Relaxed crystal structures

Sr2Pt2InH2 (C2/c), no spin, relaxed in r2SCAN:
{"group": "C2/c", "cell": {"a": 9.866, "b": 6.081, "c": 9.098, "beta": 101.22}, "sites": [["Sr", "8f", 0.1492, 0.1296, 0.1447], ["Pt", "8f", 0.1237, 0.3781, 0.5037], ["In", "4e", 0, 0.623, 0.25], ["H", "8f", 0.1873, 0.1288, 0.4298]]}

Ca2Pt2AlH2 (C2/c), no spin, relaxed in r2SCAN:
{"group": "C2/c", "cell": {"a": 13.546, "b": 5.669, "c": 7.902, "beta": 120.65}, "sites": [["Ca", "8f", 0.1423, 0.1423, 0.2337], ["Pt", "8f", 0.0858, 0.3467, 0.5414], ["Al", "4e", 0, 0.6147, 0.25], ["H", "8f", 0.1865, 0.1565, 0.5754]]}

Sr2Pt2InH (Cc), no spin, relaxed in r2SCAN:
{"group": "Cc", "cell": {"a": 10.282, "b": 5.996, "c": 8.894, "beta": 103.57}, "sites": [["Sr", "4a", 0.149, 0.1292, 0.146], ["Sr", "4a", 0.8439, 0.1361, 0.348], ["Pt", "4a", 0.1128, 0.3819, 0.5088], ["Pt", "4a", 0.8801, 0.383, 1.0011], ["In", "4a", -0.0029, 0.6415, 0.2548], ["H", "4a", 0.237, 0.2701, 0.4295]]}

Sr2Pt2InH2 (C2/c), no spin, relaxed in r2SCAN:
{"group": "C2/c", "cell": {"a": 14.142, "b": 5.967, "c": 8.639, "beta": 122.16}, "sites": [["Sr", "8f", 0.143, 0.142, 0.2344], ["Pt", "8f", 0.0826, 0.3512, 0.5342], ["In", "4e", 0, 0.6432, 0.25], ["H", "8f", 0.1764, 0.1637, 0.5606]]}

Sr2Pt2In (Immm), relaxed in r2SCAN:
{"group": "Immm", "cell": {"a": 9.406, "b": 4.507, "c": 5.949}, "sites": [["Sr", "4f", 0.302, 0.5, 0], ["Pt", "4j", 0.5, 0, 0.2341], ["In", "2a", 0, 0, 0]]}

Sr2Pd2InH4 (Immm), no spin, relaxed in r2SCAN:
{"group": "Immm", "cell": {"a": 10.1, "b": 4.292, "c": 6.748}, "sites": [["Sr", "4f", 0.3077, 0.5, 0], ["Pd", "4j", 0.5, 0, 0.2396], ["In", "2a", 0, 0, 0], ["H", "8m", 0.3359, 0, 0.2076]]}

Ca2Pt2In (Immm), relaxed in r2SCAN:
{"group": "Immm", "cell": {"a": 8.705, "b": 4.434, "c": 5.842}, "sites": [["Ca", "4f", 0.3012, 0.5, 0], ["Pt", "4j", 0.5, 0, 0.2307], ["In", "2a", 0, 0, 0]]}

Mg2Pt2Ga (Immm), relaxed in PBE:
{"group": "Immm", "cell": {"a": 7.773, "b": 4.115, "c": 5.559}, "sites": [["Mg", "4f", 0.3077, 0.5, 0], ["Pt", "4j", 0.5, 0, 0.2395], ["Ga", "2a", 0, 0, 0]]}

Ca2Pt2Tl (Immm), relaxed in r2SCAN:
{"group": "Immm", "cell": {"a": 8.525, "b": 4.531, "c": 5.908}, "sites": [["Ca", "4f", 0.3004, 0.5, 0], ["Pt", "4j", 0.5, 0, 0.2248], ["Tl", "2a", 0, 0, 0]]}
